Relaxed point defects in Ag2O3 (Fdd2)

Each is one defect in a periodic cell, named by the atoms that it adds and removes. Nearby atoms may have rearranged, and its site needn't be the most stable one. Unless it was free, the lattice is the bulk crystal's, which may come from another functional.

Ag in place of one O atom (Ag33O47, charge -1), loosely relaxed in r2SCAN:
80
Lattice="0 -10.4968 0 6.4519 -5.2484 -7.3882 6.4519 -5.2484 7.3882" pbc="T T T"
O 6.447 -10.513 -6.768
O 7.482 -12.985 -6.01
O 5.418 -8.016 -6.042
Ag 5.841 -11.904 -5.519
Ag 7.051 -9.094 -5.528
Ag 5.994 -5.039 -5.521
O 7.497 -7.635 -4.176
O 5.399 -13.34 -4.123
Ag 7.098 -14.389 -3.52
Ag 5.866 -6.584 -3.46
O 8.668 -15.665 -3.172
O 4.226 -5.346 -3.143
O 6.453 -10.502 -3.037
Ag 10.272 -14.531 -2.769
Ag 9.08 -11.713 -2.716
Ag 3.827 -9.28 -2.719
Ag 2.634 -6.481 -2.74
O 9.652 -18.341 -2.188
O 3.25 -2.65 -2.18
O 7.558 -12.84 -2.077
O 5.352 -8.164 -2.052
Ag 5.851 -11.876 -1.774
Ag 7.056 -9.126 -1.777
O 10.756 -15.92 -1.362
O 4.25 -10.707 -1.33
O 8.658 -10.286 -1.336
O 2.143 -5.079 -1.344
O 6.443 -5.252 -1.231
Ag 10.3 -9.225 -0.963
Ag 9.081 -16.968 -0.907
Ag 2.613 -11.767 -0.938
Ag 3.82 -4.028 -0.897
O 11.862 -18.529 -0.503
O 1.066 -2.496 -0.513
O 5.388 -13.319 -0.395
O 7.512 -7.677 -0.404
O 9.72 -13.109 -0.314
O 3.163 -7.881 -0.308
Ag 12.278 -11.971 -0.218
Ag 0.678 -9.055 -0.196
Ag 7.066 -14.361 0.021
Ag 5.827 -6.641 0.021
O 10.775 -10.691 0.396
O 8.644 -15.551 0.5
O 2.13 -10.343 0.466
O 4.254 -5.442 0.508
O 6.448 -10.499 0.577
Ag 10.309 -14.496 0.937
Ag 9.084 -11.722 0.93
Ag 3.804 -9.278 0.924
Ag 2.588 -6.494 0.952
O 7.538 -12.94 1.425
O 5.354 -8.058 1.421
O 9.661 -18.324 1.5
O 3.225 -2.662 1.473
Ag 5.864 -11.887 1.837
Ag 7.026 -9.105 1.831
O 10.756 -15.906 2.349
O 4.312 -10.683 2.308
O 8.565 -10.315 2.324
O 6.449 -15.74 2.401
O 2.146 -5.075 2.356
Ag 9.063 -16.936 2.737
Ag 3.823 -4.028 2.749
Ag 2.676 -11.784 2.784
Ag 10.139 -9.156 2.897
O 5.389 -13.307 3.235
O 7.505 -7.677 3.222
O 9.764 -13.103 3.414
O 3.151 -7.884 3.409
Ag 7.056 -14.355 3.661
Ag 5.836 -6.634 3.651
O 8.617 -15.548 4.153
O 6.45 -10.509 4.225
O 4.283 -5.433 4.153
O 5.397 -8.067 5.048
O 7.508 -12.945 5.069
Ag 5.845 -11.873 5.495
Ag 7.063 -9.135 5.476
O 6.482 -15.752 5.988

Ag in place of one O atom (Ag33O47, charge +2, atomic moments summing to 0.9 μB), loosely relaxed in r2SCAN:
80
Lattice="0 -10.4968 0 6.4519 -5.2484 -7.3882 6.4519 -5.2484 7.3882" pbc="T T T"
O 6.507 -10.555 -6.733
O 5.412 -8.093 -5.989
O 7.496 -12.985 -5.862
Ag 5.847 -11.896 -5.464
Ag 7.065 -9.139 -5.496
O 6.303 -5.178 -4.788
O 7.474 -7.72 -4.063
O 5.34 -13.254 -4.027
Ag 5.818 -6.669 -3.609
Ag 6.971 -14.314 -3.514
O 8.596 -15.545 -3.173
O 4.279 -5.422 -3.174
O 6.375 -10.484 -3.004
Ag 2.637 -6.473 -2.853
Ag 10.24 -14.464 -2.807
Ag 3.82 -9.263 -2.824
Ag 9.073 -11.709 -2.697
O 3.4 -13.19 -2.164
O 7.476 -12.877 -2.166
O 5.351 -8.07 -2.21
O 9.659 -7.862 -2.194
Ag 5.759 -11.863 -1.754
Ag 7.043 -9.102 -1.786
O 10.719 -15.87 -1.435
O 4.082 -10.68 -1.391
O 2.137 -5.123 -1.422
Ag 2.345 -11.821 -1.282
O 8.644 -10.285 -1.305
O 6.416 -5.227 -1.229
Ag 10.34 -9.241 -0.956
Ag 9.079 -16.956 -0.941
Ag 3.811 -4.069 -0.869
O 0.794 -10.528 -0.81
O 11.861 -18.438 -0.607
Ag 0.964 -8.097 -0.503
O 1.025 -2.636 -0.507
O 5.352 -13.324 -0.357
O 9.815 -13.086 -0.363
O 7.54 -7.664 -0.414
O 2.973 -7.929 -0.315
Ag 12.369 -11.937 -0.054
Ag 7.061 -14.336 -0.006
Ag 5.879 -6.621 0.045
O 8.64 -15.531 0.442
O 10.865 -10.657 0.424
O 4.269 -5.469 0.536
O 6.37 -10.484 0.567
Ag 3.955 -9.431 0.738
Ag 10.312 -14.51 0.891
Ag 9.163 -11.712 0.877
Ag 2.658 -6.507 1.097
Ag 1.467 -10.194 1.24
O 7.573 -12.907 1.355
O 5.444 -8.023 1.423
O 9.759 -18.401 1.472
O 3.168 -2.709 1.614
Ag 5.866 -11.925 1.809
Ag 7.081 -9.119 1.809
O 10.739 -15.925 2.298
O 4.273 -10.796 2.324
O 8.657 -10.325 2.267
O 6.454 -5.332 2.345
O 2.174 -5.108 2.469
Ag 9.099 -17.006 2.68
Ag 10.297 -9.268 2.773
Ag 3.844 -4.07 2.833
Ag 2.672 -11.842 2.931
O 5.425 -13.366 3.192
O 7.565 -7.721 3.214
O 9.743 -13.101 3.299
O 3.15 -7.817 3.376
Ag 7.076 -14.424 3.548
Ag 5.867 -6.693 3.634
O 8.63 -15.58 4.056
O 6.424 -10.473 4.079
O 4.349 -5.471 4.232
O 7.462 -12.92 4.876
O 5.394 -8.07 5.041
Ag 5.711 -11.831 5.285
Ag 7.013 -9.198 5.444

Ag in place of one O atom (Ag33O47, charge +4, atomic moments summing to 0.9 μB), relaxed in r2SCAN:
80
Lattice="0 -10.4968 0 6.4519 -5.2484 -7.3882 6.4519 -5.2484 7.3882" pbc="T T T"
O 6.491 -10.6 -6.75
O 7.504 -13.003 -5.869
O 5.405 -8.162 -5.926
Ag 5.828 -11.932 -5.481
Ag 7.05 -9.212 -5.487
O 6.379 -5.189 -4.858
O 5.312 -13.281 -4.033
O 7.43 -7.822 -4.025
Ag 5.813 -6.682 -3.668
Ag 6.932 -14.341 -3.504
O 8.58 -15.553 -3.217
O 4.275 -5.434 -3.223
O 6.352 -10.51 -3
Ag 3.791 -9.266 -2.885
Ag 2.62 -6.478 -2.871
Ag 10.231 -14.491 -2.807
Ag 9.055 -11.734 -2.677
O 5.319 -8.068 -2.269
O 7.449 -12.906 -2.163
O 9.652 -7.879 -2.161
O 3.353 -13.12 -2.139
Ag 5.749 -11.896 -1.757
Ag 7.045 -9.094 -1.829
O 10.708 -15.887 -1.42
O 2.13 -5.124 -1.438
O 4.053 -10.645 -1.346
O 8.617 -10.298 -1.288
O 6.416 -15.702 -1.246
Ag 2.337 -11.815 -1.128
Ag 9.069 -16.959 -0.924
Ag 10.327 -9.262 -0.925
Ag 3.781 -4.057 -0.892
O 11.879 -18.47 -0.595
Ag 0.966 -8.176 -0.505
O 0.987 -2.634 -0.462
O 5.32 -13.323 -0.359
O 7.51 -7.654 -0.432
O 9.855 -13.054 -0.313
O 0.986 -10.526 -0.346
O 2.998 -8.007 -0.316
Ag 7.034 -14.324 0.004
Ag 12.338 -11.925 0.025
Ag 5.874 -6.576 0.033
Ag 4.488 -9.343 0.172
O 8.617 -15.516 0.443
O 10.832 -10.658 0.492
O 4.246 -5.462 0.505
O 6.179 -10.432 0.55
Ag 10.297 -14.523 0.913
Ag 9.114 -11.707 0.905
Ag 2.668 -6.551 1.076
O 7.49 -12.868 1.35
O 5.351 -8.005 1.401
Ag 1.868 -9.981 1.542
O 9.714 -7.909 1.467
O 3.135 -2.789 1.629
Ag 5.737 -11.932 1.83
Ag 7.034 -9.1 1.844
O 10.713 -15.96 2.298
O 8.594 -10.31 2.28
O 4.141 -10.868 2.395
O 6.411 -5.357 2.361
O 2.167 -5.181 2.452
Ag 9.069 -17.022 2.691
Ag 10.269 -9.277 2.752
Ag 3.836 -4.142 2.829
Ag 2.64 -11.987 3.015
O 5.393 -13.39 3.197
O 7.536 -7.741 3.238
O 9.689 -13.108 3.256
O 3.137 -7.835 3.392
Ag 7.053 -14.433 3.534
Ag 5.84 -6.716 3.662
O 8.591 -15.6 4.076
O 6.393 -10.474 4.107
O 4.337 -5.501 4.267
O 7.448 -12.937 4.878
O 5.366 -8.079 5.08
Ag 5.708 -11.843 5.311
Ag 6.988 -9.201 5.475
